Relaxed structures: P4/nmm LaSF(001) on P63mc PbI2(0001) [4H polytype]

8 cells of LaSF(001) on 7 of PbI2(0001), with [010] along [1-100]; the film is strained by −1.0% and −2.0% in the plane and +1.7% along its normal. The learned potential PET-MAD placed the film on the substrate, for up to three pairs of terminations. DFT then relaxed up to 6 Å on each side of the interface, with the rest of the substrate held and the rest of the film rigid, and the same atoms of each slab alone.

The interface (48 F, 56 I, 48 La, 28 Pb and 48 S atoms), relaxed in r2SCAN+rVV10:
228
Lattice="0 7.915 0 -15.994 -3.9575 0 0 0 60.48" pbc="T T F"
I -11.427 -1.323 6.63
I -6.857 -1.323 6.63
I -13.711 2.634 6.63
I -9.142 2.634 6.63
I -4.572 2.634 6.63
I -0.002 2.634 6.63
I -2.287 6.591 6.63
Pb -13.71 -2.643 8.515
Pb -11.425 1.314 8.515
Pb -6.855 1.314 8.515
Pb -2.286 1.314 8.515
Pb -9.14 5.272 8.515
Pb -4.57 5.272 8.515
Pb -0.001 5.272 8.515
I -13.713 -0.005 10.393
I -9.143 -0.005 10.393
I -4.574 -0.005 10.393
I -11.428 3.953 10.393
I -6.858 3.953 10.393
I -2.289 3.953 10.393
I -0.004 7.91 10.393
I -13.709 -2.638 13.721
I -11.424 1.319 13.721
I -6.855 1.319 13.721
I -2.285 1.319 13.721
I -9.139 5.277 13.721
I -4.57 5.277 13.721
I 0 5.277 13.721
Pb -11.424 -1.319 15.603
Pb -6.855 -1.319 15.603
Pb -13.709 2.638 15.603
Pb -9.139 2.638 15.603
Pb -4.57 2.638 15.603
Pb 0 2.638 15.603
Pb -2.285 6.596 15.603
I -13.709 0 17.484
I -9.139 0 17.484
I -4.57 0 17.484
I 0 0 17.484
I -11.424 3.958 17.484
I -6.855 3.957 17.484
I -2.285 3.958 17.484
I -11.424 -1.319 20.782
I -6.855 -1.319 20.782
I -13.709 2.638 20.782
I -9.139 2.638 20.782
I -4.57 2.638 20.782
I 0 2.638 20.782
I -2.285 6.596 20.782
Pb -13.709 -2.638 22.664
Pb -11.424 1.319 22.664
Pb -6.855 1.319 22.664
Pb -2.285 1.319 22.664
Pb -9.139 5.277 22.664
Pb -4.57 5.277 22.664
Pb 0 5.277 22.664
I -13.709 0 24.545
I -9.139 0 24.545
I -4.57 0 24.545
I 0 0 24.545
I -11.424 3.958 24.545
I -6.855 3.957 24.545
I -2.285 3.958 24.545
I -13.744 -2.649 27.834
I -15.978 1.336 27.836
I -11.374 1.322 27.828
I -6.815 1.309 27.835
I -2.283 1.295 27.849
I -9.183 5.281 27.828
I -4.582 5.292 27.837
Pb -11.441 -1.332 29.711
Pb -6.87 -1.338 29.691
Pb -13.688 2.619 29.689
Pb -9.119 2.626 29.711
Pb -4.561 2.63 29.739
Pb -0.004 2.631 29.737
Pb -2.283 6.574 29.7
I -4.618 -0.006 31.517
I -15.939 3.953 31.516
I -13.772 0.006 31.62
I -9.226 0.003 31.56
I -11.334 3.96 31.56
I -6.788 3.963 31.621
I -2.282 3.955 31.651
S -12.281 -1.97 34.638
S -8.281 -1.971 34.639
S -12.283 1.986 34.639
S -8.283 1.987 34.639
S -4.283 1.987 34.642
S -0.286 1.987 34.642
S -4.282 5.943 34.644
S -0.287 5.943 34.644
La -14.281 0.008 35.538
La -6.281 3.965 35.538
La -2.284 3.965 35.534
La -10.284 0.008 35.551
La -6.284 0.008 35.568
La -2.284 0.008 35.581
La -14.279 3.965 35.567
La -10.279 3.965 35.551
F -14.279 -1.971 37.162
F -10.281 -1.971 37.161
F -12.28 0.008 37.17
F -8.283 0.008 37.171
F -4.284 0.008 37.175
F -0.283 0.008 37.174
F -14.279 1.986 37.163
F -10.281 1.986 37.161
F -6.283 1.987 37.162
F -2.284 1.988 37.164
F -12.279 3.965 37.171
F -8.282 3.965 37.17
F -4.283 3.965 37.171
F -0.284 3.965 37.171
F -6.283 5.943 37.163
F -2.284 5.942 37.165
La -12.28 -1.97 38.784
La -8.282 -1.972 38.784
La -12.28 1.985 38.783
La -8.282 1.988 38.784
La -4.283 1.99 38.785
La -0.284 1.99 38.785
La -4.283 5.94 38.785
La -0.284 5.94 38.785
S -14.279 0.007 39.634
S -10.28 0.008 39.634
S -6.282 0.007 39.634
S -2.284 0.007 39.634
S -14.279 3.965 39.634
S -10.28 3.965 39.634
S -6.282 3.965 39.634
S -2.284 3.965 39.634
S -12.28 -1.971 41.745
S -8.281 -1.971 41.745
S -12.28 1.986 41.745
S -8.281 1.986 41.745
S -4.283 1.986 41.745
S -0.284 1.986 41.745
S -4.283 5.944 41.745
S -0.284 5.944 41.745
La -14.279 0.007 42.599
La -10.28 0.007 42.599
La -6.282 0.007 42.599
La -2.284 0.007 42.599
La -14.279 3.965 42.599
La -10.28 3.965 42.599
La -6.282 3.965 42.599
La -2.284 3.965 42.599
F -14.279 -1.971 44.213
F -10.28 -1.971 44.213
F -12.28 0.008 44.217
F -8.281 0.008 44.217
F -4.283 0.008 44.217
F -0.284 0.008 44.217
F -14.279 1.986 44.213
F -10.28 1.986 44.213
F -6.282 1.986 44.213
F -2.283 1.986 44.213
F -12.28 3.965 44.217
F -8.281 3.965 44.217
F -4.283 3.965 44.217
F -0.284 3.965 44.217
F -6.282 5.944 44.213
F -2.283 5.944 44.213
La -12.28 -1.971 45.831
La -8.281 -1.971 45.831
La -12.28 1.986 45.831
La -8.281 1.986 45.831
La -4.283 1.986 45.831
La -0.284 1.986 45.831
La -4.283 5.944 45.831
La -0.284 5.944 45.831
S -14.279 0.007 46.685
S -10.28 0.008 46.685
S -6.282 0.007 46.685
S -2.284 0.007 46.685
S -14.279 3.965 46.685
S -10.28 3.965 46.685
S -6.282 3.965 46.685
S -2.284 3.965 46.685
S -12.28 -1.971 48.795
S -8.281 -1.971 48.795
S -12.28 1.986 48.795
S -8.281 1.986 48.795
S -4.283 1.986 48.795
S -0.284 1.986 48.795
S -4.283 5.944 48.795
S -0.284 5.944 48.795
La -14.276 0.006 49.648
La -10.277 0.006 49.648
La -6.279 0.006 49.648
La -2.28 0.006 49.648
La -14.276 3.963 49.648
La -10.277 3.963 49.648
La -6.279 3.963 49.648
La -2.28 3.963 49.648
F -14.277 -1.975 51.275
F -10.278 -1.975 51.275
F -12.274 0.004 51.279
F -8.275 0.004 51.279
F -4.277 0.004 51.279
F -0.278 0.004 51.279
F -14.277 1.983 51.275
F -10.278 1.983 51.275
F -6.28 1.983 51.275
F -2.281 1.983 51.275
F -12.274 3.962 51.279
F -8.275 3.962 51.279
F -4.277 3.962 51.279
F -0.278 3.962 51.279
F -6.28 5.94 51.275
F -2.281 5.94 51.275
La -12.276 -1.974 52.918
La -8.278 -1.974 52.918
La -12.276 1.983 52.918
La -8.278 1.983 52.918
La -4.279 1.983 52.918
La -0.281 1.983 52.918
La -4.279 5.941 52.918
La -0.281 5.941 52.918
S -14.277 0.01 53.844
S -10.278 0.01 53.844
S -6.28 0.01 53.844
S -2.281 0.01 53.844
S -14.277 3.967 53.844
S -10.278 3.968 53.844
S -6.28 3.967 53.844
S -2.281 3.968 53.844

The strained slab of P4/nmm LaSF(001) alone (48 F, 48 La and 48 S atoms), relaxed in r2SCAN+rVV10:
144
Lattice="0 7.915 0 -15.994 -3.9575 0 0 0 33.6" pbc="T T F"
S -12.28 -1.968 7.197
S -8.282 -1.968 7.197
S -12.28 1.989 7.197
S -8.282 1.989 7.197
S -4.283 1.989 7.197
S -0.285 1.989 7.197
S -4.283 5.947 7.197
S -0.285 5.947 7.197
La -14.28 0.01 8.129
La -10.281 0.01 8.13
La -6.283 0.01 8.129
La -2.284 0.01 8.13
La -14.279 3.968 8.13
La -10.281 3.968 8.129
La -6.282 3.967 8.13
La -2.284 3.968 8.129
F -14.279 -1.968 9.743
F -10.281 -1.968 9.743
F -14.279 1.989 9.743
F -10.28 1.989 9.743
F -6.282 1.989 9.743
F -2.284 1.989 9.743
F -6.282 5.947 9.743
F -2.284 5.947 9.743
F -12.28 0.009 9.751
F -8.281 0.009 9.751
F -4.283 0.01 9.751
F -0.284 0.009 9.751
F -12.28 3.967 9.751
F -8.281 3.967 9.751
F -4.283 3.967 9.751
F -0.284 3.967 9.751
La -12.28 -1.969 11.365
La -8.281 -1.969 11.365
La -12.28 1.989 11.364
La -8.282 1.989 11.364
La -4.283 1.989 11.365
La -0.285 1.989 11.365
La -4.283 5.946 11.365
La -0.285 5.946 11.365
S -14.28 0.01 12.22
S -10.281 0.01 12.22
S -6.283 0.01 12.22
S -2.284 0.01 12.22
S -14.28 3.968 12.22
S -10.281 3.968 12.22
S -6.283 3.968 12.22
S -2.284 3.968 12.22
S -12.28 -1.968 14.33
S -8.282 -1.968 14.33
S -12.28 1.989 14.33
S -8.282 1.989 14.33
S -4.283 1.989 14.33
S -0.285 1.989 14.33
S -4.283 5.947 14.33
S -0.285 5.947 14.33
La -14.28 0.01 15.184
La -10.281 0.01 15.184
La -6.283 0.01 15.184
La -2.284 0.01 15.184
La -14.28 3.968 15.184
La -10.281 3.968 15.184
La -6.283 3.968 15.184
La -2.284 3.968 15.184
F -14.279 -1.968 16.798
F -10.281 -1.968 16.798
F -12.28 0.01 16.802
F -8.282 0.01 16.802
F -4.283 0.011 16.802
F -0.285 0.01 16.802
F -14.279 1.989 16.798
F -10.281 1.989 16.798
F -6.282 1.989 16.798
F -2.284 1.989 16.798
F -12.28 3.968 16.802
F -8.282 3.968 16.802
F -4.283 3.968 16.802
F -0.285 3.968 16.802
F -6.282 5.947 16.798
F -2.284 5.947 16.798
La -12.281 -1.968 18.416
La -8.282 -1.968 18.416
La -12.281 1.989 18.416
La -8.282 1.989 18.416
La -4.284 1.989 18.416
La -0.285 1.989 18.416
La -4.284 5.947 18.416
La -0.285 5.947 18.416
S -14.28 0.01 19.27
S -10.281 0.01 19.27
S -6.283 0.01 19.27
S -2.284 0.01 19.27
S -14.28 3.968 19.27
S -10.281 3.968 19.27
S -6.283 3.968 19.27
S -2.284 3.968 19.27
S -12.28 -1.968 21.381
S -8.282 -1.968 21.381
S -12.28 1.989 21.381
S -8.282 1.989 21.381
S -4.283 1.989 21.381
S -0.285 1.989 21.381
S -4.283 5.947 21.381
S -0.285 5.947 21.381
La -14.276 0.009 22.234
La -10.278 0.009 22.234
La -6.279 0.009 22.234
La -2.281 0.009 22.234
La -14.276 3.966 22.234
La -10.278 3.966 22.234
La -6.279 3.966 22.234
La -2.281 3.966 22.234
F -14.278 -1.972 23.86
F -10.279 -1.972 23.86
F -12.274 0.007 23.865
F -8.276 0.007 23.865
F -4.278 0.007 23.865
F -0.279 0.007 23.865
F -14.278 1.985 23.86
F -10.279 1.985 23.86
F -6.281 1.985 23.86
F -2.282 1.985 23.86
F -12.274 3.965 23.865
F -8.276 3.965 23.865
F -4.278 3.965 23.865
F -0.279 3.965 23.865
F -6.281 5.943 23.86
F -2.282 5.943 23.86
La -12.277 -1.971 25.504
La -8.278 -1.971 25.504
La -12.277 1.986 25.504
La -8.278 1.986 25.504
La -4.28 1.986 25.504
La -0.281 1.986 25.504
La -4.28 5.944 25.504
La -0.281 5.944 25.504
S -14.278 0.013 26.43
S -10.279 0.013 26.43
S -6.281 0.013 26.43
S -2.282 0.013 26.43
S -14.278 3.97 26.43
S -10.279 3.97 26.43
S -6.281 3.97 26.43
S -2.282 3.97 26.43
